Relaxed surfaces of Fe13Co2Rh5 (I4/mmm)

Miller indices refer to the conventional cell with roughly a = 4.1 Å, c = 29.2 Å. A slab's termination, or an adsorbate's site, needn't be the most stable one. Unless it was free, the lattice is the bulk crystal's, which may come from another functional.

A (101) slab (6 Co, 39 Fe and 15 Rh atoms, net moment 142.8 μB), relaxed in r2SCAN with the first 22 atoms held:
60
Lattice="4.1392 0 0 -2.0696 14.7825 0 0 0 26.4293" pbc="T T F"
Fe 0 6.377 11.062
Fe 2.07 7.835 11.268
Fe 0 9.275 11.472
Rh 2.07 10.726 11.677
Fe 0 12.169 11.881
Fe 2.07 13.623 12.087
Fe 2.07 0.295 12.293
Rh 0 1.738 12.497
Fe 2.07 3.19 12.702
Fe 0 4.63 12.906
Fe 2.07 6.087 13.112
Rh 0 7.544 13.318
Fe 2.07 8.985 13.521
Co 0 10.442 13.727
Fe 2.07 11.88 13.931
Rh 0 13.334 14.136
Fe 0 0.005 14.342
Co 2.07 1.443 14.545
Fe 0 2.9 14.751
Rh 2.07 4.341 14.955
Fe 0 5.798 15.161
Fe 2.07 7.255 15.367
Fe 2.07 8.55 7.345
Fe 0 10.043 7.421
Rh 2.07 11.396 7.677
Fe 0 12.833 7.764
Fe 2.07 14.246 7.969
Fe 2.07 0.89 8.17
Rh 0 2.31 8.472
Fe 2.07 3.751 8.588
Fe 0 5.2 8.765
Fe 2.07 6.601 9.051
Rh 0 8.072 9.105
Fe 2.07 9.585 9.429
Co 0 11.045 9.645
Fe 2.07 12.478 9.858
Rh 0 13.937 10.016
Fe 0 0.598 10.249
Co 2.07 2.03 10.45
Fe 0 3.475 10.652
Rh 2.07 4.915 10.841
Fe 0 8.707 15.567
Rh 2.07 10.144 15.77
Fe 0 11.591 15.992
Fe 2.07 13.032 16.196
Fe 0 14.472 16.4
Rh 0 1.146 16.584
Fe 2.07 2.588 16.783
Fe 0 4.045 17.015
Fe 2.07 5.557 17.314
Rh 0 6.982 17.394
Fe 2.07 8.432 17.657
Co 0 9.861 17.675
Fe 2.07 11.248 18.049
Rh 0 12.742 18.185
Co 2.07 0.85 18.492
Fe 2.07 14.205 18.458
Fe 0 2.203 18.863
Rh 2.07 3.673 18.959
Fe 0 5.121 19.128

A (101) slab (6 Co, 39 Fe and 15 Rh atoms, net moment 142.7 μB), relaxed in r2SCAN with the first 22 atoms held:
60
Lattice="4.1392 0 0 -2.0696 14.7825 0 0 0 26.4298" pbc="T T F"
Fe 0 12.749 11.063
Fe 2.07 14.203 11.268
Fe 2.07 0.875 11.474
Rh 0 2.318 11.678
Fe 2.07 3.769 11.883
Fe 0 5.209 12.087
Fe 2.07 6.667 12.293
Rh 0 8.123 12.499
Fe 2.07 9.564 12.703
Co 0 11.021 12.909
Fe 2.07 12.459 13.112
Rh 0 13.913 13.318
Fe 0 0.585 13.523
Co 2.07 2.023 13.727
Fe 0 3.48 13.933
Rh 2.07 4.921 14.136
Fe 0 6.377 14.342
Fe 2.07 7.835 14.548
Fe 0 9.275 14.752
Rh 2.07 10.726 14.957
Fe 0 12.169 15.161
Fe 2.07 13.623 15.367
Fe 0 0.147 7.341
Fe 2.07 1.629 7.429
Rh 0 2.986 7.679
Fe 2.07 4.422 7.768
Fe 0 5.83 7.959
Fe 2.07 7.258 8.175
Rh 0 8.703 8.449
Fe 2.07 10.178 8.588
Co 0 11.583 8.949
Fe 2.07 12.964 9.039
Rh 0 14.458 9.112
Fe 0 1.177 9.432
Co 2.07 2.634 9.648
Fe 0 4.079 9.858
Rh 2.07 5.53 10.016
Fe 0 6.984 10.237
Fe 2.07 8.429 10.437
Fe 0 9.863 10.648
Rh 2.07 11.298 10.874
Fe 2.07 0.295 15.567
Rh 0 1.731 15.771
Fe 2.07 3.176 15.986
Fe 0 4.611 16.199
Fe 2.07 6.06 16.403
Rh 0 7.519 16.616
Fe 2.07 8.981 16.776
Co 0 10.429 16.991
Fe 2.07 11.935 17.295
Rh 0 13.341 17.395
Fe 0 0.019 17.657
Co 2.07 1.443 17.672
Fe 0 2.832 18.051
Rh 2.07 4.326 18.185
Fe 0 5.774 18.447
Fe 2.07 7.215 18.665
Fe 0 8.622 18.854
Rh 2.07 10.071 18.935
Fe 0 11.471 19.14

A (103) slab (6 Co, 39 Fe and 15 Rh atoms, net moment 144 μB), relaxed in r2SCAN with the first 22 atoms held:
60
Lattice="4.1392 0 0 -2.0696 15.8993 0 0 0 25.5816" pbc="T T F"
Fe 2.07 0.811 10.79
Rh 0 11.858 10.981
Fe 0 7.007 11.171
Fe 0 2.149 11.358
Fe 2.07 13.21 11.554
Rh 2.07 8.356 11.743
Fe 2.07 3.505 11.933
Co 0 14.547 12.121
Fe 0 9.698 12.312
Rh 0 4.858 12.508
Fe 0 0.002 12.696
Fe 2.07 11.05 12.886
Fe 2.07 6.199 13.076
Rh 2.07 1.342 13.264
Fe 0 12.402 13.459
Co 0 7.553 13.651
Fe 0 2.696 13.839
Rh 2.07 13.744 14.029
Fe 2.07 8.89 14.218
Fe 2.07 4.051 14.413
Fe 0 15.093 14.601
Rh 0 10.242 14.791
Rh 0 13.559 7.28
Fe 0 8.706 7.484
Fe 0 3.862 7.759
Fe 2.07 14.91 7.779
Rh 2.07 10.016 8.028
Fe 2.07 5.255 8.17
Co 2.07 0.233 8.476
Fe 0 11.353 8.472
Rh 0 6.518 8.731
Fe 0 1.526 8.885
Fe 2.07 12.682 9.008
Fe 2.07 7.84 9.18
Rh 2.07 2.951 9.327
Fe 0 14.013 9.655
Co 0 9.181 9.845
Fe 0 4.304 10.045
Rh 2.07 15.342 10.248
Fe 2.07 10.519 10.412
Fe 2.07 5.676 10.589
Fe 0 5.404 14.97
Fe 0 0.523 15.181
Fe 2.07 11.589 15.345
Rh 2.07 6.772 15.528
Fe 2.07 1.889 15.726
Co 0 12.909 15.923
Fe 0 8.13 16.272
Rh 0 3.25 16.436
Fe 2.07 14.254 16.588
Fe 2.07 9.447 16.696
Fe 2.07 4.657 16.847
Rh 0 15.575 17.041
Co 0 5.952 17.289
Fe 0 10.708 17.297
Fe 0 0.943 17.599
Rh 2.07 12.066 17.73
Fe 2.07 7.238 17.903
Fe 2.07 2.344 18.007
Fe 0 13.366 18.282

A (001) slab (2 Co, 13 Fe and 5 Rh atoms, net moment 47.6 μB), relaxed in r2SCAN with the first 8 atoms held:
20
Lattice="4.1392 0 0 0 4.1392 0 0 0 27.5109" pbc="T T F"
Fe 2.07 0 11.565
Fe 0 2.07 11.565
Rh 0 0 13.022
Co 2.07 2.07 13.017
Fe 2.07 0 14.488
Fe 0 2.07 14.488
Fe 0 0 15.943
Rh 2.07 2.07 15.944
Rh 0 0 7.231
Co 2.07 2.07 7.32
Fe 2.07 0 8.589
Fe 0 2.07 8.589
Fe 0 0 10.126
Rh 2.07 2.07 10.123
Fe 2.07 0 17.391
Fe 0 2.07 17.391
Rh 0 0 18.904
Fe 2.07 2.07 18.911
Fe 2.07 0 20.264
Fe 0 2.07 20.264

A (105) slab (8 Co, 52 Fe and 20 Rh atoms, net moment 190.2 μB), relaxed in r2SCAN with the first 30 atoms held:
80
Lattice="4.1392 0 0 -2.0696 17.9255 0 0 0 27.0221" pbc="T T F"
Fe 0 2.392 11.399
Fe 2.07 5.973 11.397
Fe 0 9.567 11.402
Fe 2.07 13.148 11.4
Fe 0 16.733 11.4
Rh 0 0.008 12.249
Rh 2.07 3.589 12.245
Rh 0 7.173 12.245
Rh 2.07 10.757 12.244
Rh 0 14.337 12.241
Fe 2.07 1.197 13.089
Fe 0 4.779 13.087
Fe 2.07 8.372 13.092
Fe 0 11.954 13.09
Fe 2.07 15.538 13.09
Co 0 2.398 13.938
Fe 2.07 5.978 13.935
Co 0 9.558 13.931
Fe 2.07 13.141 13.93
Fe 0 16.74 13.939
Fe 0 0.002 14.779
Fe 2.07 3.584 14.777
Fe 0 7.177 14.782
Fe 2.07 10.759 14.78
Fe 0 14.343 14.779
Rh 2.07 1.199 15.625
Rh 0 4.783 15.624
Rh 2.07 8.367 15.624
Rh 0 11.948 15.62
Rh 2.07 15.544 15.629
Fe 2.07 3.581 7.401
Co 0 7.219 7.403
Fe 2.07 10.725 7.405
Co 0 14.373 7.399
Fe 2.07 17.9 7.4
Fe 2.07 1.174 8.127
Fe 0 4.824 8.102
Fe 2.07 8.336 8.121
Fe 0 11.979 8.09
Fe 2.07 15.508 8.114
Rh 0 2.4 8.766
Rh 2.07 5.972 8.808
Rh 0 9.576 8.807
Rh 2.07 13.133 8.8
Rh 0 16.731 8.806
Fe 2.07 3.598 9.735
Fe 0 7.168 9.726
Fe 2.07 10.767 9.737
Fe 0 14.328 9.725
Fe 2.07 17.92 9.738
Fe 2.07 1.209 10.57
Co 0 4.785 10.564
Fe 2.07 8.365 10.563
Co 0 11.949 10.563
Fe 2.07 15.529 10.553
Fe 0 2.385 16.447
Fe 0 9.557 16.449
Fe 2.07 5.984 16.454
Fe 2.07 13.15 16.454
Fe 0 16.739 16.454
Co 0 0.009 17.303
Fe 2.07 3.59 17.309
Co 0 7.169 17.299
Fe 2.07 10.746 17.309
Fe 0 14.351 17.317
Fe 2.07 1.198 18.243
Fe 2.07 8.366 18.246
Fe 0 4.785 18.256
Fe 0 11.951 18.257
Fe 2.07 15.545 18.253
Rh 0 2.383 18.913
Rh 2.07 5.987 18.918
Rh 0 9.546 18.915
Rh 2.07 13.149 18.923
Rh 0 16.75 18.92
Fe 0 0 19.704
Fe 2.07 3.589 19.694
Fe 0 7.166 19.702
Fe 2.07 10.758 19.695
Fe 0 14.351 19.698

A (114) slab (8 Co, 52 Fe and 20 Rh atoms, net moment 192.9 μB), relaxed in r2SCAN with the first 32 atoms held:
80
Lattice="5.8538 0 0 2.9269 15.7641 0 0 0 24.9383" pbc="T T F"
Fe 4.39 12.77 10.429
Fe 7.317 12.77 10.429
Rh 2.927 1.63 10.702
Co 5.854 1.625 10.7
Fe 1.463 6.252 10.974
Fe 4.39 6.252 10.974
Rh 2.927 10.874 11.247
Co 5.854 10.878 11.249
Fe 4.39 15.497 11.52
Fe 7.317 15.497 11.52
Fe 2.927 4.342 11.786
Rh 5.854 4.343 11.787
Fe 4.39 8.969 12.061
Fe 7.317 8.969 12.061
Fe 2.927 13.59 12.333
Rh 5.854 13.59 12.333
Fe 1.463 2.448 12.605
Fe 4.39 2.448 12.605
Rh 2.927 7.074 12.879
Fe 5.854 7.075 12.88
Fe 4.39 11.683 13.147
Fe 7.317 11.683 13.147
Co 2.927 0.538 13.418
Rh 5.854 0.543 13.42
Fe 1.463 5.165 13.692
Fe 4.39 5.165 13.692
Co 2.927 9.792 13.966
Rh 5.854 9.787 13.964
Fe 4.39 14.411 14.237
Fe 7.317 14.411 14.237
Rh 2.927 3.256 14.505
Fe 5.854 3.255 14.504
Fe 1.457 4.577 7.274
Fe 4.396 4.577 7.274
Rh 2.927 9.265 7.506
Fe 5.854 9.489 7.538
Fe 4.393 13.811 7.817
Fe 7.315 13.811 7.817
Rh 5.854 2.744 8.067
Co 2.927 2.794 8.139
Fe 1.445 7.4 8.201
Fe 4.409 7.4 8.201
Rh 5.854 11.946 8.537
Co 2.927 12.003 8.598
Fe 1.495 0.821 8.73
Fe 4.359 0.821 8.73
Rh 2.927 5.502 9.023
Fe 5.854 5.467 9.025
Fe 4.368 10.067 9.354
Fe 7.339 10.067 9.354
Rh 2.927 14.713 9.585
Fe 5.854 14.686 9.586
Fe 1.465 3.544 9.898
Fe 4.389 3.544 9.898
Fe 2.927 8.142 10.147
Rh 5.854 8.162 10.14
Fe 1.465 7.884 14.798
Fe 4.388 7.884 14.798
Fe 5.854 12.522 15.042
Rh 2.927 12.491 15.057
Fe 1.443 1.333 15.32
Fe 4.411 1.333 15.32
Rh 5.854 5.927 15.641
Fe 2.927 5.954 15.635
Fe 4.411 10.589 15.859
Fe 7.296 10.589 15.859
Co 2.927 15.169 16.066
Rh 5.854 15.212 16.131
Fe 1.481 4.018 16.452
Fe 4.373 4.018 16.452
Co 5.854 8.65 16.623
Rh 2.927 8.703 16.686
Fe 4.377 13.321 16.949
Fe 7.33 13.321 16.949
Fe 2.927 1.931 17.125
Rh 5.854 2.159 17.154
Fe 1.473 6.833 17.396
Fe 4.381 6.833 17.396
Fe 2.927 11.192 17.647
Rh 5.854 11.443 17.675

A (107) slab (8 Co, 52 Fe and 20 Rh atoms, net moment 191.4 μB), relaxed in r2SCAN with the first 31 atoms held:
80
Lattice="4.1392 0 0 -2.0696 20.5942 0 0 0 26.3975" pbc="T T F"
Fe 0 13.727 10.988
Rh 2.07 19.762 11.137
Fe 2.07 5.201 11.285
Co 0 11.239 11.437
Fe 2.07 17.27 11.583
Rh 2.07 2.7 11.722
Fe 0 8.737 11.873
Fe 2.07 14.771 12.021
Fe 2.07 0.21 12.168
Rh 0 6.247 12.32
Fe 2.07 12.271 12.458
Co 0 18.302 12.604
Fe 0 3.746 12.756
Rh 2.07 9.779 12.904
Fe 0 15.814 13.054
Fe 0 1.243 13.192
Fe 2.07 7.281 13.344
Rh 0 13.315 13.492
Fe 2.07 19.348 13.639
Fe 2.07 4.792 13.792
Fe 0 10.815 13.929
Rh 2.07 16.85 14.079
Fe 2.07 2.29 14.227
Co 0 8.327 14.379
Fe 2.07 14.358 14.525
Rh 0 20.383 14.663
Fe 0 5.825 14.815
Fe 2.07 11.859 14.963
Fe 0 17.892 15.11
Rh 0 3.335 15.262
Fe 2.07 9.359 15.4
Fe 2.07 0.998 7.305
Rh 0 19.091 7.744
Fe 0 4.52 7.892
Fe 2.07 10.556 8.13
Fe 0 16.554 8.092
Rh 0 2.01 8.269
Fe 2.07 7.991 8.417
Fe 2.07 20.146 8.588
Co 0 14.176 8.699
Rh 2.07 5.565 8.867
Fe 0 11.678 9.015
Fe 2.07 17.674 9.035
Fe 2.07 3.099 9.131
Rh 0 9.17 9.333
Fe 2.07 15.223 9.435
Co 2.07 0.601 9.676
Fe 0 6.681 9.714
Rh 2.07 12.73 9.892
Fe 0 18.712 10.126
Fe 0 4.145 10.24
Fe 2.07 10.213 10.429
Rh 0 16.235 10.556
Fe 0 1.652 10.712
Fe 2.07 7.709 10.827
Co 0 15.389 15.545
Fe 0 0.845 15.671
Rh 2.07 6.879 15.835
Fe 0 12.892 15.982
Fe 2.07 18.932 16.153
Fe 2.07 4.392 16.278
Rh 0 10.352 16.489
Fe 2.07 16.434 16.553
Fe 2.07 1.89 16.729
Fe 0 7.862 16.951
Rh 2.07 13.933 17.074
Co 0 5.443 17.298
Fe 0 19.954 17.259
Fe 2.07 11.477 17.352
Rh 0 17.466 17.654
Fe 0 2.987 17.814
Fe 2.07 9.002 17.806
Fe 0 14.946 17.977
Rh 0 0.505 18.102
Fe 2.07 6.551 18.252
Co 0 12.432 18.26
Fe 2.07 18.665 18.564
Rh 2.07 4.017 18.673
Fe 2.07 16.099 18.852
Fe 2.07 1.493 19.081

A (112) slab (8 Co, 52 Fe and 20 Rh atoms, net moment 193.1 μB), relaxed in r2SCAN with the first 28 atoms held:
80
Lattice="5.8538 0 0 0 14.9267 0 0 0 25.8199" pbc="T T F"
Fe 1.463 2.872 11.189
Fe 4.39 2.872 11.189
Co 0 10.341 11.19
Rh 2.927 10.336 11.189
Fe 1.463 5.742 11.763
Fe 4.39 5.742 11.763
Rh 0 13.205 11.763
Fe 2.927 13.205 11.763
Co 0 1.142 12.336
Rh 2.927 1.147 12.337
Fe 1.463 8.611 12.337
Fe 4.39 8.611 12.337
Rh 0 4.012 12.91
Fe 2.927 4.011 12.909
Fe 1.463 11.478 12.91
Fe 4.39 11.478 12.91
Fe 0 6.898 13.487
Rh 2.927 6.897 13.486
Fe 1.463 14.358 13.486
Fe 4.39 14.358 13.486
Fe 1.463 2.298 14.059
Fe 4.39 2.298 14.059
Rh 0 9.762 14.059
Co 2.927 9.767 14.06
Fe 1.463 5.168 14.633
Fe 4.39 5.168 14.633
Fe 0 12.631 14.633
Rh 2.927 12.631 14.633
Fe 1.465 12.617 7.28
Fe 4.389 12.617 7.28
Fe 1.349 0.508 7.775
Fe 4.505 0.508 7.775
Rh 2.927 8.055 7.808
Fe 0 8.288 7.798
Rh 0 10.904 8.323
Fe 1.466 3.439 8.409
Fe 4.387 3.439 8.409
Co 2.927 10.956 8.37
Fe 1.443 6.357 8.817
Fe 4.411 6.357 8.817
Fe 0 13.787 8.888
Rh 2.927 13.801 8.868
Rh 0 1.727 9.444
Co 2.927 1.73 9.436
Fe 1.486 9.195 9.471
Fe 4.368 9.195 9.471
Fe 0 4.582 9.981
Rh 2.927 4.627 9.987
Fe 1.466 12.036 10.038
Fe 4.388 12.036 10.038
Fe 1.469 0.005 10.638
Fe 4.385 0.005 10.638
Fe 2.927 7.439 10.602
Rh 0 7.461 10.592
Rh 0 0.565 15.162
Co 2.927 0.571 15.176
Fe 1.467 8.049 15.224
Fe 4.387 8.049 15.224
Rh 2.927 3.437 15.796
Fe 0 3.465 15.778
Fe 1.433 10.908 15.807
Fe 4.421 10.908 15.807
Rh 0 6.284 16.41
Fe 2.927 6.306 16.397
Fe 1.468 13.773 16.403
Fe 4.386 13.773 16.403
Fe 1.436 1.684 16.918
Fe 4.417 1.684 16.918
Co 0 9.13 16.868
Rh 2.927 9.206 16.93
Rh 0 12.127 17.449
Fe 2.927 11.841 17.482
Fe 1.483 4.562 17.55
Fe 4.371 4.562 17.55
Co 0 0.007 17.929
Rh 2.927 0.04 18.009
Fe 1.47 7.501 17.97
Fe 4.383 7.501 17.97
Fe 2.927 2.652 18.568
Rh 0 2.851 18.566

A (110) slab (8 Co, 52 Fe and 20 Rh atoms, net moment 193.3 μB), relaxed in r2SCAN with the first 40 atoms held:
80
Lattice="5.8538 0 0 -2.9269 14.6369 0 0 0 24.5841" pbc="T T F"
Fe 1.463 1.469 10.097
Fe 4.39 1.469 10.097
Fe 1.463 4.392 10.097
Fe 4.39 4.392 10.097
Fe -1.463 7.318 10.097
Fe 1.463 7.318 10.097
Fe -1.463 10.245 10.097
Fe 1.463 10.245 10.097
Fe -1.463 13.168 10.097
Fe 1.463 13.168 10.097
Rh 0 0 11.56
Fe 2.927 0 11.56
Co 0 2.921 11.56
Rh 2.927 2.926 11.56
Rh 0 5.848 11.56
Fe 2.927 5.847 11.56
Fe 0 8.79 11.56
Rh 2.927 8.789 11.56
Rh 0 11.711 11.56
Co 2.927 11.716 11.56
Fe 1.463 1.469 13.024
Fe 4.39 1.469 13.024
Fe 1.463 4.392 13.024
Fe 4.39 4.392 13.024
Fe -1.463 7.318 13.024
Fe 1.463 7.318 13.024
Fe -1.463 10.245 13.024
Fe 1.463 10.245 13.024
Fe -1.463 13.168 13.024
Fe 1.463 13.168 13.024
Fe 0 0 14.487
Rh 2.927 0 14.487
Rh 0 2.926 14.487
Co 2.927 2.921 14.487
Fe 0 5.847 14.487
Rh 2.927 5.848 14.487
Rh 0 8.789 14.487
Fe 2.927 8.79 14.487
Co 0 11.716 14.487
Rh 2.927 11.711 14.487
Fe 1.337 1.364 7.195
Fe 4.516 1.364 7.195
Fe 1.477 4.41 7.249
Fe 4.376 4.41 7.249
Fe -1.463 7.318 7.183
Fe 1.463 7.318 7.183
Fe -1.45 10.227 7.249
Fe 1.45 10.227 7.249
Fe -1.59 13.273 7.195
Fe 1.59 13.273 7.195
Fe 0 0 8.647
Rh 2.927 0 8.603
Rh 0 2.933 8.602
Co 2.927 2.928 8.589
Fe 0 5.859 8.577
Rh 2.927 5.866 8.584
Rh 0 8.771 8.584
Fe 2.927 8.778 8.577
Co 0 11.709 8.589
Rh 2.927 11.704 8.602
Fe 1.457 1.488 16.008
Fe 4.396 1.488 16.008
Fe 1.437 4.38 15.986
Fe 4.417 4.38 15.986
Fe -1.463 7.318 15.986
Fe 1.463 7.318 15.986
Fe -1.49 10.257 15.986
Fe 1.49 10.257 15.986
Fe -1.469 13.149 16.008
Fe 1.469 13.149 16.008
Rh 0 0 17.334
Co 0 2.95 17.3
Co 2.927 11.687 17.3
Fe 2.927 0 17.377
Rh 2.927 2.976 17.365
Fe 2.927 5.668 17.449
Rh 0 5.894 17.357
Rh 2.927 8.743 17.357
Fe 0 8.969 17.449
Rh 0 11.661 17.365
